Relaxed structures: Cr(110) on CaSnO3(001) (orthorhombic perovskite structure)

The metal film is strained to fit the substrate, and the learned potential PET-MAD placed it. DFT then relaxed the substrate's upper half and the film's two nearest planes, with the rest of the film rigid.

The interface (8 Ca, 32 Cr, 24 O and 8 Sn atoms), relaxed in r2SCAN+rVV10:
72
Lattice="5.6703 0 0 0 7.8699 0 0 0 28.9766" pbc="T T F"
O 4.706 0.076 5.5
O 4.706 3.852 5.5
O 2.537 5.899 5.723
Ca 0.145 5.899 5.983
Ca 0.12 1.964 6.239
Sn 3.008 4.014 6.45
O 2.511 1.964 6.548
Sn 3.007 7.784 6.45
O 1.186 4.285 7.424
O 1.185 7.514 7.425
O 3.879 4.288 8.237
O 3.878 7.513 8.238
O 5.418 1.965 8.521
Sn 0.018 0.006 9.113
Sn 0.017 3.926 9.112
Ca 3.108 1.966 9.19
Ca 2.519 5.899 9.153
O 0.235 5.901 9.661
O 1.697 0.428 10.229
O 1.697 3.507 10.229
O 4.599 0.421 10.827
O 4.566 3.505 10.81
O 3.041 5.916 11.372
Ca 0.326 1.989 11.752
Sn 2.903 0.013 11.869
Sn 2.885 3.932 11.901
Ca 5.484 5.918 12.001
O 2.607 1.968 12.42
O 1.281 4.384 13.181
O 1.324 7.473 13.213
O 4.14 4.455 13.436
O 4.149 7.474 13.508
O 5.323 2.007 13.925
Ca 2.749 5.92 14.426
Ca 3.014 1.698 14.606
Sn 5.606 3.851 14.746
Sn 0.031 0.16 14.778
O 2.886 3.391 16.097
O 2.954 7.69 16.11
O 1.481 5.592 16.187
Cr 0.057 4.891 17.264
Cr 0.067 0.962 17.418
Cr 1.492 2.821 17.447
Cr 2.825 4.84 17.404
Cr 4.263 6.817 17.391
Cr 1.527 6.947 17.449
Cr 4.278 2.888 17.451
Cr 2.925 0.998 17.571
Cr 0.054 2.933 19.546
Cr 1.463 4.896 19.53
Cr 4.315 4.894 19.525
Cr 0.056 6.844 19.524
Cr 2.891 6.85 19.547
Cr 1.468 0.961 19.58
Cr 4.323 0.954 19.568
Cr 2.896 2.945 19.583
Cr 0.056 0.963 21.673
Cr 2.891 0.963 21.673
Cr 1.474 2.931 21.673
Cr 4.309 2.931 21.673
Cr 0.056 4.898 21.673
Cr 2.891 4.898 21.673
Cr 1.474 6.866 21.673
Cr 4.309 6.866 21.673
Cr 1.474 0.963 23.756
Cr 4.309 0.963 23.756
Cr 0.056 2.931 23.756
Cr 2.891 2.931 23.756
Cr 1.474 4.898 23.756
Cr 4.309 4.898 23.756
Cr 0.056 6.866 23.756
Cr 2.891 6.866 23.756

The substrate's slab alone (8 Ca, 24 O and 8 Sn atoms), relaxed in r2SCAN+rVV10:
40
Lattice="5.6703 0 0 0 7.8699 0 0 0 28.9766" pbc="T T F"
O 4.706 0.076 5.5
O 4.706 3.852 5.5
O 2.537 5.899 5.723
Ca 0.145 5.899 5.983
Ca 0.12 1.964 6.239
Sn 3.008 4.014 6.45
O 2.511 1.964 6.548
Sn 3.007 7.784 6.45
O 1.186 4.285 7.424
O 1.185 7.514 7.425
O 3.879 4.288 8.237
O 3.878 7.513 8.238
O 5.418 1.965 8.521
Sn 0.018 0.006 9.113
Sn 0.017 3.926 9.112
Ca 3.108 1.966 9.19
Ca 2.519 5.899 9.153
O 0.235 5.901 9.661
O 1.697 0.428 10.229
O 1.697 3.507 10.229
O 4.533 0.441 10.815
O 4.533 3.491 10.815
O 3.076 5.901 11.375
Ca 0.279 1.966 11.85
Sn 2.857 0.008 11.928
Sn 2.857 3.925 11.928
Ca 5.359 5.901 11.891
O 2.583 1.966 12.524
O 1.049 4.291 12.805
O 1.049 7.511 12.804
O 4.028 4.288 13.614
O 4.027 7.514 13.615
O 5.349 1.966 14.498
Sn 0.178 4.016 14.592
Sn 0.178 7.786 14.591
Ca 2.961 1.966 14.803
Ca 2.986 5.901 15.055
O 5.378 5.901 15.319
O 1.878 0.078 15.54
O 1.878 3.855 15.54

The strained film alone (32 Cr atoms), relaxed in r2SCAN+rVV10:
32
Lattice="5.6703 0 0 0 7.8699 0 0 0 28.9766" pbc="T T F"
Cr 1.403 1.817 17.547
Cr 4.238 1.817 17.547
Cr 2.82 3.784 17.547
Cr 5.655 3.784 17.547
Cr 1.403 5.752 17.547
Cr 4.238 5.752 17.547
Cr 2.82 7.719 17.547
Cr 5.655 7.719 17.547
Cr 2.82 1.817 19.672
Cr 5.655 1.817 19.672
Cr 1.402 3.784 19.672
Cr 4.237 3.784 19.672
Cr 2.82 5.752 19.672
Cr 5.655 5.752 19.672
Cr 1.402 7.719 19.672
Cr 4.237 7.719 19.672
Cr 1.402 1.817 21.796
Cr 4.237 1.817 21.796
Cr 2.819 3.784 21.796
Cr 5.654 3.784 21.796
Cr 1.402 5.752 21.796
Cr 4.237 5.752 21.796
Cr 2.819 7.719 21.796
Cr 5.654 7.719 21.796
Cr 2.819 1.817 23.878
Cr 5.654 1.817 23.878
Cr 1.402 3.784 23.878
Cr 4.237 3.784 23.878
Cr 2.819 5.752 23.878
Cr 5.654 5.752 23.878
Cr 1.402 7.719 23.878
Cr 4.237 7.719 23.878
